Relaxed structures from a DFT study of Cr on Sc's site at the superlattice intrinsic stacking fault on (111) in Al3Sc (Pm-3m)

They can include metastable forms and reference structures, such as a clean host or a free molecule. Learned potentials proposed many of the starting structures, and made any amorphous part.

A guest at one site (Al90CrSc29, net moment 3 μB), relaxed in r2SCAN:
120
Lattice="8.6692 -5.0052 0 0 10.0104 0 -2.8897 -1.6684 23.5511" pbc="T T T"
Sc 5.782 -3.336 1.201
Al 1.447 -0.829 1.205
Al 4.336 -0.83 1.203
Al 7.227 -0.831 1.204
Al 0.003 1.673 1.205
Sc 2.894 1.674 1.2
Al 5.782 1.675 1.187
Al 1.446 4.175 1.203
Al 4.339 4.174 1.187
Al 7.224 4.174 1.186
Sc -0.001 6.68 1.201
Al 2.891 6.679 1.204
Sc 5.782 3.341 3.546
Al 7.228 -4.168 3.566
Sc 2.892 -1.665 3.563
Al 5.781 -1.663 3.569
Al 1.446 0.838 3.567
Al 4.338 0.838 3.566
Al 7.226 0.839 3.566
Sc 0.002 3.342 3.563
Al 2.892 3.343 3.566
Al 1.448 5.843 3.569
Al 4.337 5.843 3.566
Al 0.002 8.349 3.566
Al 4.337 -2.497 5.93
Al 7.228 -2.498 5.929
Sc 0.003 0.005 5.944
Al 2.892 0.003 5.929
Sc 5.782 0.004 5.943
Al 1.445 2.508 5.929
Al 4.338 2.508 5.925
Al 7.226 2.508 5.928
Al 0.003 5.009 5.93
Sc 2.892 5.01 5.943
Al 5.782 5.009 5.928
Al 1.448 7.513 5.929
Sc 5.784 -3.331 8.296
Al 1.456 -0.832 8.286
Al 4.331 -0.833 8.289
Al 7.235 -0.833 8.286
Al 0.004 1.682 8.286
Sc 2.895 1.675 8.29
Al 5.784 1.682 8.286
Al 1.441 4.172 8.289
Al 4.346 4.173 8.286
Al 7.221 4.172 8.289
Sc 0.004 6.68 8.296
Al 2.894 6.687 8.286
Al 7.3 -4.208 10.636
Al 5.78 -1.58 10.636
Al 1.382 0.801 10.637
Al 4.403 0.8 10.635
Al 7.154 0.799 10.637
Al 2.892 3.418 10.635
Al 1.518 5.801 10.636
Al 4.267 5.801 10.637
Al 0.003 8.43 10.636
Sc 2.893 -1.665 10.653
Sc 0.002 3.343 10.653
Sc 5.783 3.342 10.653
Al 2.893 -3.413 12.986
Sc 5.782 -3.333 12.967
Al -1.373 -0.789 12.983
Al 1.378 -0.787 12.987
Al 4.406 -0.789 12.986
Al 0.005 1.592 12.987
Al 5.781 1.592 12.987
Sc 2.892 1.673 12.986
Al -1.512 4.217 12.986
Al 1.517 4.215 12.986
Al 4.266 4.215 12.987
Sc 0.002 6.678 12.967
Al 4.344 -4.162 15.328
Al 0 -1.673 15.33
Sc 2.89 -1.662 15.331
Al 5.781 -1.674 15.33
Al -1.451 0.841 15.33
Al 1.457 0.844 15.346
Al 4.326 0.844 15.348
Sc 0.003 3.339 15.331
Al 2.891 3.33 15.348
Sc 5.778 3.339 15.331
Al -1.435 5.848 15.328
Al 1.438 5.848 15.33
Al 5.772 -5.006 17.693
Al 1.448 -2.486 17.695
Al 4.338 -2.486 17.693
Sc -0.023 -0.01 17.663
Al 2.893 0.037 17.73
Sc 5.809 -0.01 17.663
Al -1.432 2.502 17.695
Al 1.476 2.492 17.73
Al 4.31 2.491 17.732
Al 0.013 5.004 17.693
Sc 2.893 5.04 17.663
Al -1.452 7.507 17.693
Al 2.894 -3.334 20.037
Sc 5.783 -3.331 20.042
Al -1.441 -0.829 20.038
Al 1.474 -0.781 20.038
Al 4.312 -0.781 20.039
Al 0.058 1.672 20.038
Cr 2.892 1.673 20.034
Al 5.728 1.672 20.038
Al 1.477 4.13 20.039
Al 4.309 4.13 20.038
Al -1.443 4.178 20.037
Sc 0.004 6.679 20.042
Al 1.475 0.855 22.347
Al 4.311 0.856 22.346
Al 2.894 3.31 22.346
Al 4.336 -4.178 22.386
Al 0.013 -1.654 22.386
Sc 2.893 -1.692 22.4
Al 5.773 -1.654 22.385
Al -1.429 0.843 22.386
Sc -0.021 3.357 22.4
Sc 5.808 3.357 22.402
Al -1.454 5.849 22.386
Al 1.451 5.831 22.385

A guest at one site (Al90CrSc29, net moment 3.4 μB), relaxed in r2SCAN:
120
Lattice="8.6692 -5.0052 0 0 10.0104 0 -2.8897 -1.6684 23.5511" pbc="T T T"
Sc 5.781 -3.333 1.213
Al 1.447 -0.829 1.21
Al 4.336 -0.83 1.208
Al 7.226 -0.83 1.209
Al 0.002 1.673 1.21
Sc 2.892 1.673 1.21
Al 5.782 1.673 1.209
Al 1.447 4.175 1.208
Al 4.337 4.176 1.209
Al 7.226 4.175 1.208
Sc 0.001 6.678 1.213
Al 2.892 6.678 1.209
Al 7.229 -4.167 3.577
Sc 2.892 -1.665 3.57
Al 5.781 -1.662 3.577
Al 1.447 0.839 3.572
Al 4.338 0.838 3.574
Al 7.225 0.839 3.576
Sc 0.001 3.342 3.57
Al 2.892 3.342 3.574
Sc 5.783 3.342 3.569
Al 1.448 5.842 3.577
Al 4.337 5.843 3.576
Al 0.003 8.349 3.577
Al 4.336 -2.499 5.944
Al 7.228 -2.496 5.942
Sc 0.006 0.007 5.948
Al 2.892 0 5.932
Sc 5.778 0.007 5.948
Al 1.443 2.509 5.932
Al 4.342 2.51 5.932
Al 7.227 2.51 5.943
Al 0.001 5.009 5.944
Sc 2.892 5.005 5.948
Al 5.785 5.008 5.943
Al 1.449 7.512 5.942
Sc 5.785 -3.331 8.326
Al 1.463 -0.831 8.293
Al 4.324 -0.832 8.295
Al 7.221 -0.824 8.289
Al 0.009 1.687 8.293
Sc 2.894 1.674 8.288
Al 5.78 1.688 8.292
Al 1.438 4.166 8.295
Al 4.349 4.166 8.292
Al 7.236 4.181 8.292
Sc 0.005 6.68 8.326
Al 2.894 6.67 8.289
Sc 2.893 -1.718 10.648
Sc -0.045 3.369 10.648
Sc 5.829 3.369 10.646
Al 7.338 -4.192 10.651
Al 5.748 -1.555 10.651
Al 1.454 0.843 10.691
Al 4.331 0.842 10.69
Al 7.117 0.815 10.652
Al 2.892 3.335 10.69
Al 1.525 5.76 10.651
Al 4.261 5.761 10.652
Al 0.036 8.456 10.651
Sc 5.781 -3.332 12.943
Sc 0.002 6.678 12.943
Al 2.893 -3.463 12.979
Al -1.331 -0.765 12.978
Al 1.429 -0.748 12.979
Al 4.357 -0.749 12.978
Al 0.063 1.616 12.979
Al 5.723 1.615 12.98
Cr 2.894 1.674 13.047
Al -1.555 4.242 12.979
Al 1.527 4.152 12.978
Al 4.257 4.154 12.98
Al 4.344 -4.179 15.302
Al 0.016 -1.664 15.304
Sc 2.891 -1.696 15.317
Al 5.766 -1.664 15.304
Al -1.436 0.851 15.304
Al 1.472 0.853 15.282
Al 4.311 0.853 15.285
Al 2.891 3.312 15.285
Sc -0.027 3.356 15.317
Sc 5.808 3.356 15.319
Al 1.439 5.831 15.304
Al -1.45 5.857 15.302
Al 5.784 -4.997 17.67
Al 1.445 -2.502 17.671
Al 4.339 -2.502 17.67
Sc 0.005 0.006 17.655
Al 2.892 0.007 17.658
Sc 5.779 0.007 17.655
Al -1.447 2.507 17.671
Al 1.449 2.506 17.658
Al 4.335 2.506 17.659
Al 0 5.014 17.67
Sc 2.892 5.007 17.655
Al -1.439 7.513 17.67
Al 2.893 -3.334 20.033
Sc 5.783 -3.332 20.034
Al -1.441 -0.829 20.034
Al 1.447 -0.828 20.031
Al 4.338 -0.829 20.032
Al 0.003 1.672 20.031
Sc 2.893 1.673 20.023
Al 5.782 1.672 20.031
Al -1.443 4.177 20.033
Al 1.448 4.176 20.032
Al 4.337 4.176 20.031
Sc 0.003 6.679 20.034
Al 4.337 -4.166 22.397
Al 0.003 -1.663 22.396
Sc 2.893 -1.664 22.397
Al 5.782 -1.663 22.397
Al -1.442 0.839 22.396
Al 1.448 0.839 22.394
Al 4.339 0.839 22.394
Sc 0.003 3.343 22.397
Al 2.893 3.343 22.394
Sc 5.783 3.342 22.397
Al -1.442 5.844 22.397
Al 1.449 5.844 22.397

A guest at one site (Al90CrSc29, net moment 3.2 μB), relaxed in r2SCAN:
120
Lattice="8.6692 -5.0052 0 0 10.0104 0 -2.8897 -1.6684 23.5511" pbc="T T T"
Sc 5.781 -3.332 1.21
Al 1.447 -0.83 1.207
Al 4.336 -0.83 1.207
Al 7.227 -0.83 1.209
Al 0.002 1.673 1.207
Sc 2.891 1.672 1.209
Al 5.781 1.672 1.209
Al 1.446 4.175 1.207
Al 4.336 4.176 1.209
Al 7.226 4.175 1.205
Sc 0.002 6.678 1.21
Al 2.892 6.679 1.209
Al 7.228 -4.167 3.572
Sc 2.891 -1.664 3.572
Al 5.781 -1.663 3.573
Al 1.447 0.838 3.571
Al 4.338 0.838 3.573
Al 7.226 0.838 3.571
Sc 0.002 3.341 3.572
Al 2.892 3.343 3.573
Sc 5.782 3.341 3.57
Al 1.448 5.843 3.573
Al 4.336 5.843 3.571
Al 0.002 8.348 3.572
Al 4.335 -2.497 5.939
Al 7.229 -2.497 5.937
Sc 0.004 0.005 5.947
Al 2.892 0.003 5.938
Sc 5.782 0.004 5.947
Al 1.446 2.508 5.938
Al 4.341 2.509 5.934
Al 7.224 2.509 5.935
Al 0.003 5.008 5.939
Sc 2.891 5.01 5.947
Al 5.782 5.007 5.935
Al 1.449 7.514 5.937
Sc 5.784 -3.331 8.299
Al 1.455 -0.834 8.301
Al 4.33 -0.831 8.303
Al 7.237 -0.831 8.301
Al 0.002 1.682 8.301
Sc 2.895 1.675 8.299
Al 5.784 1.681 8.286
Al 1.443 4.17 8.303
Al 4.345 4.173 8.286
Al 7.222 4.173 8.29
Sc 0.004 6.68 8.299
Al 2.896 6.688 8.301
Al 7.295 -4.213 10.633
Al 5.782 -1.565 10.635
Al 1.363 0.79 10.636
Al 4.411 0.803 10.633
Al 7.154 0.803 10.635
Sc 5.782 3.342 10.648
Al 2.898 3.424 10.633
Al 1.533 5.795 10.635
Al 4.27 5.799 10.635
Al -0.004 8.429 10.633
Sc 2.893 -1.663 10.682
Sc 0.004 3.342 10.682
Sc 5.782 -3.289 12.941
Sc 2.854 1.651 12.94
Sc 0.039 6.657 12.941
Al 2.918 -3.437 12.996
Al -1.449 -0.833 13.031
Al 1.345 -0.798 12.995
Al 4.414 -0.756 12.994
Al -0.022 1.568 12.995
Al 5.782 1.681 13.032
Al 1.55 4.206 12.994
Al 4.344 4.172 13.032
Al -1.52 4.251 12.996
Al 4.377 -4.212 15.315
Al -0.059 -1.677 15.318
Sc 2.89 -1.665 15.306
Al 5.78 -1.67 15.319
Al -1.485 0.792 15.318
Al 1.452 0.842 15.317
Al 4.355 0.896 15.318
Sc 0 3.34 15.306
Al 2.951 3.328 15.318
Al 1.441 5.846 15.319
Al -1.462 5.901 15.315
Cr 5.781 3.341 15.423
Al 5.782 -5.02 17.645
Al 4.355 2.518 17.646
Al -1.459 7.523 17.645
Al 1.435 -2.496 17.663
Al 4.342 -2.51 17.661
Sc 0.023 0.016 17.664
Al 2.9 0.015 17.662
Sc 5.782 -0.018 17.664
Al -1.447 2.495 17.663
Al 1.46 2.509 17.662
Al -0.006 5.02 17.661
Sc 2.873 5.021 17.664
Al 2.892 -3.332 20.03
Sc 5.782 -3.333 20.032
Al -1.442 -0.829 20.02
Al 1.447 -0.827 20.03
Al 4.338 -0.83 20.031
Al 0.004 1.672 20.03
Sc 2.894 1.674 20.033
Al 5.783 1.673 20.019
Al -1.443 4.175 20.03
Al 1.447 4.176 20.031
Al 4.338 4.176 20.019
Sc 0.002 6.679 20.032
Al 4.339 -4.166 22.396
Al 0.003 -1.663 22.394
Sc 2.893 -1.663 22.392
Al 5.783 -1.663 22.396
Al -1.442 0.839 22.394
Al 1.447 0.839 22.396
Al 4.339 0.839 22.394
Sc 0.004 3.342 22.392
Al 2.893 3.343 22.394
Sc 5.783 3.342 22.382
Al -1.441 5.845 22.396
Al 1.448 5.844 22.396

A guest at one site (Al90CrSc29, net moment 3.1 μB), relaxed in r2SCAN:
120
Lattice="8.6692 -5.0052 0 0 10.0104 0 -2.8897 -1.6684 23.5511" pbc="T T T"
Sc 5.781 -3.332 1.206
Al 1.447 -0.829 1.204
Al 4.337 -0.829 1.204
Al 7.225 -0.829 1.208
Al 0.002 1.672 1.204
Sc 2.892 1.673 1.19
Al 5.781 1.673 1.205
Al 1.448 4.175 1.204
Al 4.337 4.175 1.205
Al 7.226 4.175 1.206
Sc 0.002 6.678 1.206
Al 2.892 6.677 1.208
Al 7.229 -4.168 3.57
Sc 2.892 -1.665 3.568
Al 5.782 -1.661 3.57
Al 1.446 0.838 3.565
Al 4.339 0.837 3.567
Al 7.225 0.838 3.569
Sc 0.001 3.341 3.568
Al 2.892 3.344 3.567
Sc 5.782 3.342 3.568
Al 1.45 5.842 3.57
Al 4.335 5.843 3.569
Al 0.002 8.349 3.57
Al 4.335 -2.497 5.933
Al 7.229 -2.497 5.931
Sc 0.003 0.005 5.943
Al 2.893 0.003 5.932
Sc 5.781 0.005 5.947
Al 1.446 2.508 5.932
Al 4.339 2.508 5.931
Al 7.225 2.508 5.933
Al 0.003 5.008 5.933
Sc 2.892 5.009 5.947
Al 5.782 5.008 5.933
Al 1.449 7.513 5.931
Sc 5.785 -3.33 8.294
Al 1.457 -0.832 8.29
Al 4.331 -0.833 8.295
Al 7.236 -0.832 8.292
Al 0.005 1.683 8.29
Sc 2.895 1.675 8.294
Al 5.784 1.682 8.292
Al 1.442 4.172 8.295
Al 4.346 4.173 8.292
Al 7.221 4.173 8.292
Sc 0.006 6.68 8.294
Al 2.895 6.687 8.292
Al 7.298 -4.208 10.637
Al 5.782 -1.583 10.639
Al 1.378 0.799 10.637
Al 4.407 0.799 10.639
Al 7.159 0.8 10.64
Al 2.893 3.421 10.639
Al 1.517 5.803 10.639
Al 4.269 5.805 10.64
Al 0.002 8.429 10.637
Sc 2.89 -1.661 10.661
Sc 0.003 3.338 10.661
Sc 5.786 3.344 10.661
Al 2.894 -3.418 12.988
Sc 5.785 -3.334 12.972
Al -1.365 -0.785 12.999
Al 1.369 -0.783 13
Al 4.411 -0.787 12.987
Al 0.003 1.582 13
Al 5.782 1.589 12.988
Sc 2.89 1.672 12.971
Al -1.516 4.22 12.988
Al 1.521 4.218 12.987
Al 4.264 4.218 12.988
Sc 0.002 6.681 12.972
Al 4.356 -4.167 15.337
Sc 2.912 -1.678 15.312
Al 5.79 -1.68 15.339
Al 4.316 0.838 15.338
Al 2.881 3.324 15.338
Sc 5.758 3.327 15.312
Sc 0 3.366 15.312
Al -1.434 5.86 15.337
Al 1.437 5.859 15.339
Al 0.001 -1.642 15.375
Al -1.424 0.827 15.375
Al 1.428 0.828 15.371
Al 5.836 -5.001 17.678
Al 1.421 -2.451 17.679
Al 4.338 -2.498 17.679
Cr 0.001 0.004 17.66
Al 2.838 0.004 17.678
Sc 5.782 0.005 17.668
Al -1.415 2.461 17.679
Al 1.42 2.46 17.678
Al 4.335 2.506 17.68
Al 0.003 5.011 17.679
Sc 2.893 5.01 17.668
Al -1.416 7.559 17.678
Al 2.883 -3.324 20.024
Sc 5.758 -3.317 20.044
Al -1.415 -0.814 19.985
Al 1.42 -0.813 19.984
Al 4.326 -0.825 20.025
Al 0.003 1.641 19.984
Sc 2.917 1.687 20.045
Al 5.792 1.681 20.024
Al -1.44 4.164 20.024
Al 1.446 4.163 20.025
Al 4.349 4.181 20.024
Sc 0.003 6.65 20.044
Al 4.337 -4.166 22.395
Al 0.003 -1.661 22.377
Sc 2.891 -1.661 22.389
Al 5.782 -1.662 22.394
Al -1.44 0.838 22.377
Al 1.446 0.838 22.379
Al 4.338 0.84 22.394
Sc 0.004 3.339 22.389
Al 2.893 3.342 22.394
Sc 5.785 3.343 22.388
Al -1.442 5.844 22.395
Al 1.448 5.843 22.394

A guest at one site (Al90CrSc29, net moment 3.1 μB), relaxed in r2SCAN:
120
Lattice="8.6692 -5.0052 0 0 10.0104 0 -2.8897 -1.6684 23.5511" pbc="T T T"
Sc 5.758 -3.319 1.213
Al 1.421 -0.814 1.159
Al 4.326 -0.826 1.196
Al 7.229 -0.842 1.197
Al 0.003 1.643 1.159
Sc 2.916 1.687 1.215
Al 5.791 1.681 1.198
Al 1.445 4.164 1.196
Al 4.348 4.18 1.198
Al 7.252 4.19 1.158
Sc 0.002 6.651 1.213
Al 2.882 6.687 1.197
Al 1.444 0.837 3.549
Al 7.23 -4.169 3.551
Sc 2.889 -1.662 3.559
Al 5.781 -1.661 3.566
Al 4.339 0.838 3.567
Al 7.225 0.838 3.565
Sc 0.002 3.338 3.559
Al 2.892 3.344 3.567
Sc 5.784 3.342 3.558
Al 1.449 5.842 3.566
Al 4.335 5.843 3.565
Al 0.002 8.35 3.551
Al 4.335 -2.496 5.929
Al 7.229 -2.497 5.926
Sc 0.003 0.005 5.924
Al 2.893 0.002 5.927
Sc 5.782 0.004 5.938
Al 1.445 2.509 5.927
Al 4.34 2.509 5.927
Al 7.225 2.509 5.926
Al 0.003 5.007 5.929
Sc 2.892 5.01 5.938
Al 5.782 5.008 5.926
Al 1.45 7.514 5.926
Sc 5.784 -3.331 8.289
Al 1.457 -0.833 8.281
Al 4.33 -0.833 8.287
Al 7.237 -0.833 8.284
Al 0.004 1.683 8.281
Sc 2.895 1.675 8.291
Al 5.784 1.683 8.283
Al 1.441 4.172 8.287
Al 4.346 4.172 8.283
Al 7.22 4.172 8.283
Sc 0.005 6.68 8.289
Al 2.895 6.689 8.284
Al 7.297 -4.208 10.629
Al 5.781 -1.581 10.629
Al 1.376 0.798 10.63
Al 4.409 0.798 10.629
Al 7.157 0.799 10.631
Sc 5.783 3.342 10.649
Al 2.893 3.425 10.629
Al 1.519 5.802 10.629
Al 4.267 5.803 10.631
Al 0.002 8.428 10.629
Sc 2.892 -1.663 10.654
Sc 0.003 3.341 10.654
Al 2.894 -3.415 12.984
Sc 5.782 -3.331 12.96
Al -1.378 -0.792 12.985
Al 1.375 -0.789 12.984
Al 4.408 -0.787 12.982
Al 0.001 1.59 12.984
Al 5.782 1.597 12.986
Sc 2.89 1.672 12.958
Al -1.514 4.219 12.984
Al 1.519 4.216 12.982
Al 4.271 4.214 12.986
Sc 0.003 6.677 12.96
Al 4.344 -4.163 15.328
Al -0.001 -1.673 15.331
Sc 2.89 -1.665 15.325
Al 5.78 -1.672 15.327
Al -1.452 0.841 15.331
Al 1.453 0.842 15.324
Al 4.329 0.843 15.33
Sc 0 3.34 15.325
Al 2.892 3.332 15.33
Sc 5.779 3.34 15.347
Al -1.436 5.849 15.328
Al 1.439 5.847 15.327
Al 5.783 -5.002 17.702
Al 1.446 -2.499 17.686
Al 4.338 -2.499 17.685
Sc 0.001 0.004 17.677
Al 2.892 0.007 17.684
Sc 5.782 0.008 17.676
Al -1.444 2.506 17.686
Al 1.449 2.506 17.684
Al 4.339 2.508 17.704
Al 0.002 5.012 17.685
Sc 2.895 5.008 17.676
Al -1.444 7.514 17.702
Sc 5.783 -3.303 20.041
Sc 2.868 1.659 20.039
Sc 0.029 6.664 20.041
Al 2.904 -3.343 20.052
Al -1.468 -0.844 20.093
Al 1.434 -0.832 20.052
Al 4.341 -0.816 20.054
Al -0.007 1.663 20.052
Al 5.783 1.705 20.091
Al -1.446 4.191 20.052
Al 1.461 4.172 20.054
Al 4.365 4.161 20.091
Al 4.365 -4.212 22.401
Al -0.05 -1.663 22.401
Sc 2.894 -1.664 22.399
Al 5.783 -1.662 22.4
Al -1.469 0.793 22.401
Al 1.447 0.839 22.401
Al 4.365 0.886 22.4
Sc 0.003 3.343 22.399
Al 2.947 3.343 22.4
Cr 5.784 3.343 22.403
Al 1.449 5.844 22.4
Al -1.468 5.891 22.401
